Relaxed structures from a DFT study of a C dangling bond (backed by three Si) near the interface of SiO2 on the polar faces of 4H-SiC (model 4)

They can include metastable forms and reference structures, such as a clean host or a free molecule. Learned potentials proposed many of the starting structures, and made any amorphous part.

A periodic cell (C184H15O124Si236, charge -1), relaxed in HSE06:
559
Lattice="10.6704 11.089 0 -11.524 11.089 0 -0.2095 -0.4619 25.8273" pbc="T T T"
C -0.882 9.213 0.569
C -1.308 20.3 0.568
C 0.762 3.332 0.73
C -2.214 4.123 0.665
C -3.924 9.963 0.684
C 7.174 9.96 0.683
C -9.88 11.482 0.735
C 1.218 11.48 0.739
C -1.787 12.213 0.739
C 9.312 12.213 0.738
C -4.817 13.009 0.706
C 6.282 13.006 0.708
C 0.334 14.418 0.732
C -2.642 15.213 0.663
C 2.947 5.539 0.794
C -0.042 6.283 0.784
C -3.051 7.031 0.813
C -6.028 7.737 0.848
C -8.913 8.564 0.781
C 2.185 8.564 0.781
C -6.917 10.666 0.766
C 4.18 10.661 0.767
C -7.756 13.665 0.849
C -5.606 15.814 0.816
C 5.495 15.803 0.826
C 2.517 16.622 0.8
C -0.47 17.372 0.783
C -3.481 18.125 0.813
C 5.073 7.759 0.856
C 3.342 13.661 0.854
Si 4.661 6.078 1.326
Si 1.69 6.795 1.321
Si -1.325 7.522 1.328
Si 0.814 9.741 1.335
Si -2.177 10.458 1.267
Si 8.909 10.454 1.264
Si -5.207 11.244 1.271
Si 5.886 11.227 1.269
Si -3.076 13.466 1.312
Si 8.021 13.46 1.313
Si 1.252 17.88 1.326
Si -1.766 18.61 1.327
Si 0.374 20.834 1.328
Si 0.349 1.611 1.363
Si 2.485 3.83 1.371
Si -0.502 4.573 1.358
Si -3.471 5.304 1.395
Si -4.326 8.241 1.399
Si 6.714 8.229 1.372
Si -8.175 11.935 1.395
Si 2.929 11.919 1.394
Si -0.075 12.694 1.363
Si 2.052 14.904 1.375
Si -0.934 15.661 1.357
Si -3.906 16.405 1.387
Si 4.218 17.093 1.381
Si 3.884 8.928 1.515
Si -7.257 8.972 1.536
Si 5.018 14.143 1.537
Si -6.082 14.164 1.531
C 0.365 1.601 3.25
C 1.665 6.794 3.236
C -1.332 7.526 3.234
C 0.791 9.728 3.236
C -2.187 10.462 3.192
C 8.915 10.464 3.191
C -5.172 11.218 3.208
C 5.925 11.217 3.209
C -3.053 13.441 3.224
C 8.044 13.44 3.226
C 1.239 17.881 3.237
C -1.754 18.615 3.233
C 0.37 20.815 3.23
C 2.49 3.813 3.269
C -0.494 4.56 3.251
C -3.471 5.295 3.281
C 4.654 6.004 3.271
C -4.32 8.258 3.281
C 6.798 8.265 3.285
C -8.168 11.936 3.282
C 2.927 11.939 3.284
C -0.063 12.69 3.251
C 2.064 14.903 3.272
C -0.921 15.649 3.25
C -3.899 16.386 3.278
C 4.231 17.106 3.281
C -7.286 8.987 3.368
C 3.796 8.998 3.368
C -6.045 14.149 3.364
C 5.052 14.15 3.369
Si -1.774 12.195 3.847
Si 9.324 12.192 3.846
Si 0.786 3.327 3.877
Si -2.191 4.061 3.883
Si 2.944 5.545 3.866
Si -0.045 6.294 3.855
Si -3.032 7.026 3.883
Si -6.009 7.743 3.925
Si 5.089 7.743 3.882
Si 2.082 8.504 3.892
Si -0.912 9.241 3.86
Si -3.893 9.988 3.856
Si 7.206 9.98 3.854
Si -6.866 10.729 3.904
Si 4.227 10.72 3.9
Si -9.881 11.453 3.875
Si 1.217 11.451 3.876
Si -4.743 12.926 3.891
Si 6.354 12.916 3.894
Si -7.763 13.667 3.917
Si 3.333 13.66 3.921
Si 0.355 14.415 3.878
Si -2.623 15.156 3.88
Si -5.605 15.895 3.914
Si 5.501 15.886 3.923
Si 2.506 16.632 3.875
Si -0.48 17.383 3.856
Si -3.464 18.123 3.879
Si 1.649 19.589 3.894
Si -1.341 20.329 3.857
C -1.771 12.192 5.748
C 9.326 12.193 5.749
C 0.787 3.322 5.763
C -2.189 4.056 5.771
C 2.931 5.543 5.76
C -0.057 6.284 5.75
C -3.04 7.02 5.771
C -6.02 7.754 5.797
C 5.077 7.754 5.781
C 2.071 8.502 5.777
C -0.914 9.244 5.753
C -3.895 9.986 5.756
C 7.204 9.989 5.758
C -6.871 10.725 5.785
C 4.227 10.726 5.786
C -9.877 11.455 5.764
C 1.22 11.455 5.765
C -4.741 12.927 5.782
C 6.356 12.927 5.784
C -7.746 13.667 5.792
C 3.351 13.667 5.795
C 0.361 14.41 5.763
C -2.616 15.145 5.77
C -5.594 15.888 5.793
C 5.502 15.889 5.796
C 2.506 16.632 5.761
C -0.482 17.373 5.75
C -3.464 18.107 5.772
C 1.647 19.592 5.775
C -1.339 20.333 5.751
Si 2.068 2.096 6.397
Si -0.913 2.823 6.399
Si 1.224 5.049 6.377
Si -1.76 5.783 6.388
Si -4.746 6.523 6.414
Si 3.365 7.268 6.388
Si 0.367 8.009 6.389
Si 8.476 8.75 6.385
Si -2.618 8.751 6.388
Si -5.594 9.488 6.41
Si 5.502 9.483 6.402
Si -8.587 10.23 6.395
Si 2.513 10.228 6.394
Si -0.488 10.967 6.386
Si 10.608 10.967 6.385
Si -3.466 11.7 6.407
Si 7.631 11.697 6.408
Si -6.45 12.443 6.415
Si 4.648 12.438 6.417
Si 1.641 13.183 6.398
Si -1.341 13.913 6.399
Si -4.317 14.655 6.411
Si 6.782 14.651 6.414
Si -7.31 15.4 6.39
Si 3.786 15.396 6.395
Si 0.794 16.136 6.378
Si -2.189 16.873 6.388
Si -5.176 17.616 6.405
Si 2.933 18.355 6.396
Si -0.063 19.098 6.388
C -0.058 -0.115 8.28
C 2.074 2.104 8.283
C -0.911 2.821 8.305
C -3.887 3.563 8.312
C 1.224 5.045 8.263
C -1.766 5.78 8.28
C -4.759 6.523 8.297
C 6.338 6.523 8.294
C -7.737 7.264 8.282
C 3.361 7.264 8.279
C 0.364 8.009 8.284
C -2.622 8.748 8.282
C 8.476 8.749 8.281
C -5.596 9.487 8.31
C 5.502 9.487 8.307
C -8.584 10.23 8.286
C 2.513 10.23 8.286
C -0.485 10.974 8.28
C -3.468 11.699 8.306
C 7.63 11.7 8.308
C -6.448 12.436 8.31
C 4.65 12.436 8.312
C 1.647 13.192 8.284
C -1.338 13.909 8.304
C -4.313 14.652 8.31
C -7.305 15.391 8.272
C 3.792 15.391 8.274
C 0.798 16.134 8.264
C -2.192 16.868 8.281
C -0.062 19.099 8.283
Si -1.342 1.096 8.939
Si 0.794 3.335 8.914
Si -2.178 4.06 8.934
Si -5.179 4.791 8.91
Si 2.937 5.529 8.875
Si -0.055 6.271 8.883
Si -3.053 7.016 8.89
Si -6.035 7.763 8.919
Si 5.062 7.762 8.915
Si -9.015 8.501 8.892
Si 2.084 8.5 8.889
Si -0.916 9.253 8.893
Si -3.887 9.98 8.937
Si 7.209 9.979 8.935
Si -6.881 10.712 8.938
Si 4.217 10.71 8.936
Si -9.868 11.471 8.89
Si 1.231 11.47 8.89
Si -1.769 12.185 8.938
Si -4.743 12.932 8.94
Si 6.354 12.931 8.942
Si -7.735 13.672 8.893
Si 3.362 13.67 8.895
Si 0.367 14.423 8.915
Si -2.605 15.149 8.933
Si -5.606 15.882 8.906
Si 2.509 16.616 8.879
Si -0.483 17.359 8.883
Si -3.481 18.105 8.887
Si -1.344 20.342 8.892
C 2.94 5.513 10.743
C 2.513 16.602 10.745
C -1.349 1.092 10.847
C 0.793 3.342 10.812
C -2.173 4.064 10.839
C -5.186 4.785 10.794
C -0.05 6.269 10.756
C -3.06 7.014 10.759
C -6.04 7.765 10.813
C 5.058 7.765 10.812
C -9.014 8.496 10.769
C 2.083 8.496 10.768
C -0.912 9.258 10.772
C -3.887 9.981 10.84
C 7.21 9.981 10.839
C -6.883 10.705 10.845
C 4.214 10.704 10.845
C -9.861 11.483 10.76
C 1.237 11.483 10.76
C -1.776 12.181 10.846
C -4.742 12.933 10.838
C 6.355 12.933 10.84
C -7.731 13.665 10.764
C 3.366 13.665 10.765
C 0.366 14.431 10.812
C -2.6 15.153 10.839
C -5.613 15.874 10.792
C -0.477 17.358 10.756
C -3.486 18.103 10.757
C -1.338 20.347 10.771
Si 1.669 6.749 11.345
Si -1.334 7.513 11.32
Si 1.241 17.838 11.346
Si -1.762 18.603 11.319
Si 0.368 1.608 11.407
Si 2.525 3.787 11.409
Si -3.484 5.288 11.41
Si -6.471 6.026 11.39
Si 4.626 6.027 11.388
Si -4.321 8.253 11.426
Si 6.776 8.253 11.425
Si -10.286 9.757 11.352
Si 0.812 9.756 11.351
Si -8.156 11.971 11.429
Si 2.942 11.969 11.429
Si -0.058 12.696 11.406
Si -6.053 14.149 11.439
Si 5.044 14.148 11.441
Si 2.098 14.876 11.409
Si -3.911 16.378 11.409
Si -2.611 2.346 11.488
Si -0.468 4.584 11.492
Si -7.336 8.976 11.479
Si 3.761 8.975 11.477
Si -2.182 10.446 11.516
Si 8.915 10.446 11.516
Si -5.171 11.209 11.478
Si 5.927 11.209 11.479
Si -3.038 13.435 11.487
Si -0.896 15.673 11.491
C -1.342 7.511 13.136
C -1.769 18.6 13.135
C 1.705 6.694 13.185
C -10.244 9.807 13.192
C 0.853 9.806 13.192
C 1.278 17.783 13.186
C 0.353 1.613 13.263
C 2.643 3.661 13.31
C -3.523 5.275 13.292
C -6.492 6.029 13.259
C 4.605 6.029 13.258
C -4.315 8.244 13.316
C 6.782 8.244 13.316
C -8.117 12.128 13.346
C 2.98 12.127 13.346
C -0.074 12.702 13.262
C 2.217 14.75 13.311
C -3.95 16.364 13.291
C -2.63 2.36 13.411
C -5.173 11.211 13.377
C 5.924 11.211 13.379
C -3.056 13.449 13.409
C -6.215 14.099 13.356
C 4.883 14.099 13.358
C -0.439 4.611 13.495
C -7.362 8.975 13.452
C 3.736 8.975 13.451
C -2.173 10.412 13.542
C 8.924 10.412 13.543
C -0.866 15.7 13.494
Si -2.992 7.015 13.811
C -7.742 13.665 13.77
C 3.355 13.664 13.771
Si -3.419 18.103 13.81
Si -5.278 4.774 13.883
Si 2.939 5.458 13.864
Si 0.009 6.481 13.92
Si -6.006 7.707 13.92
Si 5.091 7.707 13.919
Si 1.906 8.426 13.912
Si -0.74 9.105 13.927
Si -9.851 11.514 13.86
Si 1.246 11.514 13.858
Si -5.705 15.863 13.881
Si 2.512 16.547 13.865
Si -0.419 17.57 13.92
Si 1.478 19.515 13.913
Si -1.168 20.194 13.927
Si -1.313 1.107 13.994
Si 0.867 3.284 13.954
Si -2.225 4.116 14.013
Si -6.907 10.756 13.964
Si 4.19 10.755 13.965
Si -1.74 12.197 13.993
Si -4.791 12.951 14.001
Si 6.307 12.951 14.004
Si 0.44 14.373 13.953
Si -2.652 15.205 14.011
Si -3.961 9.937 14.059
Si 7.136 9.937 14.06
H -7.76 13.68 14.861
H 3.336 13.679 14.863
C 0.389 8.014 15.132
C -0.039 19.103 15.132
O -2.656 6.979 15.421
O -3.08 18.066 15.421
O -5.441 4.897 15.511
O 2.814 5.429 15.496
O -5.731 7.498 15.535
O 5.366 7.497 15.534
O -10.025 11.536 15.507
O 1.072 11.536 15.505
O -5.868 15.985 15.509
O 2.387 16.518 15.497
O -1.038 1.209 15.625
O 0.887 3.016 15.597
O -2.482 4.356 15.636
O -6.857 10.668 15.606
O 4.239 10.664 15.607
O -1.465 12.299 15.624
O -4.602 13.007 15.631
O 6.497 13.007 15.635
O 0.46 14.106 15.596
O -2.909 15.443 15.635
O -4.348 9.856 15.684
O 6.748 9.855 15.685
Si 0.47 1.537 16.164
H 0.393 8.071 16.213
Si 0.044 12.626 16.162
H -0.035 19.16 16.213
Si -2.639 5.749 16.478
Si -5.49 6.201 16.489
Si 5.607 6.2 16.488
Si -3.065 16.836 16.477
Si -5.663 10.206 16.607
Si 5.432 10.204 16.609
Si 2.895 5.49 17.104
Si 2.469 16.578 17.105
Si -4.81 12.93 17.228
Si 6.287 12.928 17.231
O -4.055 6.023 17.275
O -4.481 17.11 17.274
O -1.317 5.749 17.395
O -1.744 16.833 17.395
O 1.441 6.092 17.519
O -6.795 6.261 17.453
O 4.302 6.259 17.452
O 1.014 17.177 17.522
O -5.285 11.439 17.565
O 5.807 11.439 17.565
O -6.013 13.943 17.567
O 5.088 13.946 17.569
O 0.139 12.544 17.749
O 0.562 1.453 17.752
O -6.25 9.198 17.756
O 4.847 9.196 17.759
O 3.195 4.107 17.889
O 2.771 15.197 17.891
Si -0.023 6.209 18.227
O -3.524 13.104 18.208
O 7.57 13.098 18.218
Si -0.451 17.297 18.227
O -0.347 7.764 18.563
Si -7.059 14.517 18.646
Si 4.041 14.518 18.648
O -0.773 18.853 18.556
O -0.597 10.382 19.123
O -1.022 21.467 19.125
Si 0.234 0.87 19.218
Si -0.189 11.962 19.215
Si -6.532 9.615 19.311
Si 4.57 9.613 19.318
O 0.046 5.242 19.541
O -7.598 10.821 19.476
O 3.507 10.822 19.482
O -7.778 13.37 19.475
O 3.322 13.371 19.478
O -0.383 16.334 19.545
Si -0.024 8.952 19.611
Si -0.454 20.036 19.611
O -6.128 15.394 19.663
O 4.97 15.396 19.666
O -0.997 1.755 19.802
O -9.524 8.999 19.754
O 1.574 9.004 19.754
O -1.419 12.852 19.796
Si -3.038 13.046 19.77
Si 8.054 13.035 19.781
O -5.153 9.98 20.01
O 5.953 9.972 20.012
O -9.943 12.032 20.114
O 1.158 12.033 20.111
O 2.24 6.465 20.227
O -7.085 8.357 20.176
O 4.011 8.356 20.179
Si -8.324 12.064 20.199
Si 2.776 12.064 20.2
O 1.816 17.551 20.232
O -3.184 3.359 20.382
O -3.609 14.453 20.374
Si -8.58 8.014 20.62
Si 2.515 8.016 20.622
O -3.586 11.838 20.717
O 7.506 11.832 20.731
Si 1.074 5.457 20.756
Si -5.084 14.978 20.847
Si 6.013 14.978 20.85
Si 0.646 16.546 20.759
O -2.858 9.274 20.946
O 8.251 9.273 20.947
O -0.539 8.499 21.076
Si -4.049 10.337 21.091
Si 7.048 10.324 21.107
O -0.963 19.572 21.073
O 1.788 4.156 21.405
O 1.358 15.245 21.41
O -5.723 13.692 21.582
O 5.37 13.699 21.59
O -2.521 6.762 21.75
O -2.947 17.837 21.741
Si -1.948 8.273 21.812
O -7.881 12.191 21.762
O 3.211 12.196 21.764
Si -2.376 19.347 21.808
O -4.54 5.147 21.854
O -4.969 16.229 21.855
O 0.375 6.185 22.017
O -0.046 17.273 22.026
O -8.959 8.204 22.197
O 2.124 8.205 22.195
Si -6.95 13.27 22.52
Si 4.143 13.271 22.526
O 6.541 10.04 22.617
O -4.563 10.065 22.608
Si -3.613 6.109 22.756
Si -4.042 17.192 22.757
Si 2.432 4.371 22.898
O -7.735 14.624 22.925
O 3.359 14.626 22.934
Si 2.001 15.458 22.903
Si 1.367 7.023 23.023
Si 0.949 18.112 23.023
O 2.578 5.948 23.294
O 2.162 17.037 23.3
O -4.473 7.378 23.378
O 6.635 7.371 23.371
O -1.906 8.593 23.41
O -2.319 19.655 23.409
Si -4.862 8.944 23.747
Si 6.213 8.919 23.766
O -2.881 5.175 23.901
O 4.61 9.045 23.93
O -6.319 12.661 23.889
O 4.775 12.667 23.893
O -3.296 16.25 23.889
O -6.466 9.036 23.974
O 0.96 1.42 24.138
O -0.977 3.277 24.116
O 1.485 3.894 24.086
O -0.006 10.058 24.097
O 0.559 12.509 24.144
O -3.863 13.628 24.074
O 7.227 13.643 24.076
O -1.401 14.347 24.117
O 1.053 14.994 24.094
O -0.433 21.14 24.096
O 0.303 7.456 24.162
O 2.556 10.744 24.185
O -8.557 10.751 24.174
O -0.091 18.554 24.178
Si -0.719 8.685 24.528
Si -1.145 19.766 24.53
Si -2.45 3.739 24.601
Si -2.874 14.82 24.598
Si 0.466 2.846 24.714
Si -10.056 11.093 24.71
Si 1.06 11.085 24.712
Si 0.044 13.926 24.714
Si -7.636 9.63 24.907
Si 3.469 9.594 24.914
Si -5.252 13.375 24.881
Si 5.843 13.373 24.887
O -4.073 9.45 25.07
O 7.016 9.463 25.067
O -8.647 8.338 25.238
O 2.386 8.361 25.227
O -5.765 14.927 25.242
O 5.319 14.931 25.253
H 2.759 5.095 25.532
H -0.253 5.81 25.517
H -1.985 11.765 25.467
H 9.109 11.766 25.467
H 2.34 16.168 25.537
H -0.681 16.897 25.517
H -3.299 6.562 25.55
H -6.299 7.285 25.584
H -7.896 13.214 25.584
H 3.203 13.206 25.589
H -3.737 17.656 25.55
